Relaxed structures: P4/mmm TiAl(101) on P21/c La2Si2O7(100)

9 cells of TiAl(101) on 1 of La2Si2O7(100), with [010] along [010]; the film is strained by +3.9% and −4.3% in the plane and −0.2% along its normal. The learned potential PET-MAD placed the film on the substrate, for up to three pairs of terminations. DFT then relaxed up to 6 Å on each side of the interface, with the rest of the substrate held and the rest of the film rigid, and the same atoms of each slab alone.

The strained slab of P4/mmm TiAl(101) alone (45 Al and 45 Ti atoms), relaxed in r2SCAN+rVV10:
90
Lattice="8.7458 0 0 0 14.1771 0 0 0 22.4" pbc="T T F"
Al 2.793 1.464 6.538
Al 5.708 1.464 6.538
Al 8.624 1.464 6.539
Al 2.793 6.19 6.538
Al 5.708 6.19 6.539
Al 8.623 6.19 6.539
Al 2.793 10.916 6.539
Al 5.708 10.916 6.538
Al 8.623 10.916 6.538
Ti 1.335 3.841 6.671
Ti 4.251 3.841 6.671
Ti 7.166 3.841 6.671
Ti 1.335 8.567 6.672
Ti 4.251 8.567 6.671
Ti 7.166 8.567 6.671
Ti 1.335 13.293 6.671
Ti 4.251 13.293 6.671
Ti 7.166 13.293 6.671
Ti 1.336 2.254 8.906
Ti 4.251 2.254 8.906
Ti 7.166 2.254 8.906
Al 2.793 4.621 8.898
Al 5.708 4.621 8.898
Al 8.624 4.621 8.898
Ti 1.336 6.98 8.906
Ti 4.251 6.98 8.906
Ti 7.166 6.979 8.906
Al 2.793 9.347 8.898
Al 5.708 9.347 8.898
Al 8.624 9.347 8.898
Ti 1.336 11.705 8.906
Ti 4.251 11.705 8.906
Ti 7.166 11.705 8.906
Al 2.793 14.073 8.898
Al 5.709 14.073 8.898
Al 8.624 14.073 8.898
Ti 1.336 0.65 11.204
Ti 4.251 0.65 11.204
Ti 7.166 0.65 11.204
Al 2.793 3.013 11.204
Al 5.709 3.013 11.204
Al 8.624 3.013 11.204
Ti 1.336 5.376 11.204
Ti 4.251 5.376 11.204
Ti 7.166 5.376 11.204
Al 2.793 7.739 11.204
Al 5.709 7.739 11.204
Al 8.624 7.739 11.204
Ti 1.336 10.101 11.204
Ti 4.251 10.101 11.204
Ti 7.166 10.101 11.204
Al 2.793 12.464 11.204
Al 5.709 12.464 11.204
Al 8.624 12.464 11.204
Al 2.795 1.42 13.509
Al 5.71 1.42 13.509
Al 8.625 1.42 13.509
Ti 1.335 3.78 13.491
Ti 4.25 3.78 13.491
Ti 7.165 3.78 13.491
Al 2.795 6.145 13.509
Al 5.71 6.145 13.509
Al 8.625 6.145 13.509
Ti 1.335 8.506 13.491
Ti 4.25 8.506 13.491
Ti 7.165 8.506 13.491
Al 2.795 10.871 13.509
Al 5.71 10.871 13.509
Al 8.625 10.871 13.509
Ti 1.335 13.232 13.491
Ti 4.25 13.232 13.491
Ti 7.165 13.232 13.491
Ti 1.331 2.179 15.752
Ti 4.247 2.179 15.752
Ti 7.162 2.179 15.752
Ti 1.331 6.905 15.752
Ti 4.247 6.905 15.752
Ti 7.162 6.905 15.752
Ti 1.331 11.631 15.752
Ti 4.247 11.631 15.752
Ti 7.162 11.631 15.752
Al 2.791 4.564 15.873
Al 5.706 4.564 15.873
Al 8.621 4.564 15.873
Al 2.791 9.289 15.873
Al 5.706 9.289 15.873
Al 8.621 9.289 15.873
Al 2.791 14.015 15.873
Al 5.706 14.015 15.873
Al 8.621 14.015 15.873
